Relaxed structures: CaHfO3/Na0.5Ag0.5TaO3 on KTaO3(001)

Each layer is strained to the substrate's lattice, and an alloy is one ordered cell. In a superlattice, the layers' middles were held while the interfaces relaxed.

A superlattice of the two layers (Ag6Ca11Hf11Na7O72Ta13), relaxed in r2SCAN:
120
Lattice="5.643 0 0 0 5.643 0 0 0 47.1244" pbc="T T T"
Ta 2.799 2.836 0.004
O 4.004 1.321 0.429
O 4.399 4.072 0.463
Ca 2.859 5.425 1.938
O 0.539 0.216 1.995
Ca 5.593 2.586 1.951
O 2.306 3.009 1.96
O 3.933 1.117 3.554
O 4.537 3.933 3.562
Hf 5.633 0.007 3.985
Hf 2.839 2.827 3.992
O 1.135 1.693 4.405
O 1.695 4.51 4.393
Ca 2.76 0.253 5.969
O 3.402 2.614 5.973
Ca 0.064 3.077 5.97
O 5.064 5.436 5.977
O 1.13 1.69 7.539
O 1.692 4.512 7.539
Hf 0 0 7.972
Hf 2.821 2.821 7.972
O 3.951 1.131 8.405
O 4.513 3.953 8.405
O 0.579 0.209 9.965
Ca 5.586 2.568 9.965
O 2.242 3.031 9.965
Ca 2.879 5.39 9.965
O 3.951 1.131 11.526
O 4.513 3.953 11.526
Hf 0 0 11.958
Hf 2.821 2.821 11.958
O 1.13 1.69 12.391
O 1.692 4.512 12.391
Ca 2.764 0.253 13.951
O 3.401 2.612 13.951
Ca 0.057 3.075 13.951
O 5.064 5.434 13.951
O 1.134 1.681 15.504
O 1.681 4.502 15.505
Hf 5.639 0.004 15.948
Hf 2.817 2.822 15.947
O 3.946 1.129 16.377
O 4.505 3.957 16.399
O 0.576 0.205 17.946
O 2.241 3.028 17.942
Ca 5.559 2.585 17.998
Ca 2.886 5.392 17.969
O 3.962 1.176 19.482
O 4.471 3.984 19.582
Hf 0.016 0.018 19.925
Hf 2.771 2.808 19.926
O 1.036 1.767 20.313
O 1.645 4.498 20.335
Na 2.776 0.178 21.919
Ca 0.024 3.104 21.891
O 3.303 2.656 21.983
O 5.187 5.476 21.994
O 1.219 1.529 23.534
O 1.531 4.294 23.541
Ta 2.831 2.917 23.845
Ta 5.589 0.122 23.864
O 4.364 4.033 24.118
O 4.063 1.209 24.156
O 2.448 2.759 25.802
O 0.381 5.567 25.799
Na 2.807 0.175 25.917
Ag 0.005 2.88 25.856
O 4.314 1.478 27.475
O 4.113 4.339 27.493
Ta 0.015 0.117 27.734
Ta 2.818 2.942 27.734
O 1.519 1.294 27.973
O 1.35 4.159 28.01
Na 2.807 0.063 29.707
Ag 0.015 2.845 29.698
O 3.191 2.798 29.673
O 5.282 5.64 29.672
O 1.421 1.402 31.359
O 1.44 4.259 31.367
Ta 0 0 31.616
Ta 2.821 2.821 31.616
O 4.203 1.384 31.866
O 4.222 4.241 31.873
O 0.366 0.008 33.555
O 2.448 2.819 33.555
Ag 5.614 2.818 33.555
Na 2.852 5.637 33.555
O 4.203 1.384 35.244
O 4.222 4.241 35.236
Ta 0 0 35.493
Ta 2.821 2.821 35.493
O 1.44 4.259 35.743
O 1.421 1.402 35.75
Na 2.791 0.006 37.432
Ag 0.029 2.825 37.432
O 3.195 2.824 37.432
O 5.277 5.635 37.432
O 1.522 1.285 39.139
O 1.33 4.141 39.088
Ta 0.014 0.12 39.372
Ta 2.817 2.946 39.368
O 4.32 1.488 39.632
O 4.087 4.352 39.604
Na 2.851 0.204 41.295
O 2.452 2.765 41.305
Ag 5.604 2.931 41.297
O 0.349 5.52 41.295
O 4.313 1.483 42.96
O 4.094 4.337 42.987
Ta 0.009 0.129 43.243
Ta 2.816 2.947 43.234
O 1.517 1.292 43.463
O 1.347 4.148 43.524
Na 2.842 0.08 45.089
O 5.233 5.61 45.13
O 3.208 2.775 45.196
Ag 5.632 2.888 45.16
O 1.191 1.772 46.91
O 1.769 4.554 46.916
Hf 0.035 5.62 47.117
